Relaxed surfaces of Ti3B4Hg3 (P-3m1)

Miller indices refer to the conventional cell with roughly a = 3.1 Å, c = 16.3 Å. A slab's termination, or an adsorbate's site, needn't be the most stable one. Unless it was free, the lattice is the bulk crystal's, which may come from another functional.

A (0001) slab (4 B, 3 Hg and 3 Ti atoms), relaxed in r2SCAN with the first 4 atoms held:
10
Lattice="3.0833 0 0 -1.5417 2.6702 0 0 0 28.132" pbc="T T F"
Ti 0 0 12.77
B 1.542 0.89 14.387
B 0 1.78 14.376
Ti 0 0 15.882
Hg 1.542 0.89 7.304
Ti 0 0 9.648
B 1.542 0.89 11.162
B 0 1.78 11.15
Hg 0 1.78 18.223
Hg 0 0 21.026

A (0001) slab (8 B, 6 Hg and 6 Ti atoms), relaxed in r2SCAN with the first 14 atoms held:
20
Lattice="3.0833 0 0 0 5.3405 0 0 0 30.723" pbc="T T F"
Ti 0 0 12.25
Ti 1.542 2.67 12.25
B 0 1.78 13.745
B 1.542 4.45 13.745
B 1.542 0.89 13.756
B 0 3.56 13.756
Ti 0 0 15.361
Ti 1.542 2.67 15.361
B 1.542 0.89 16.978
B 0 1.78 16.967
B 0 3.56 16.978
B 1.542 4.45 16.967
Ti 0 0 18.473
Ti 1.542 2.67 18.473
Hg 0 4.896 7.264
Hg 1.542 0.953 9.914
Hg 0 3.542 9.932
Hg 0 1.718 20.809
Hg 1.542 4.469 20.791
Hg 1.542 3.115 23.459
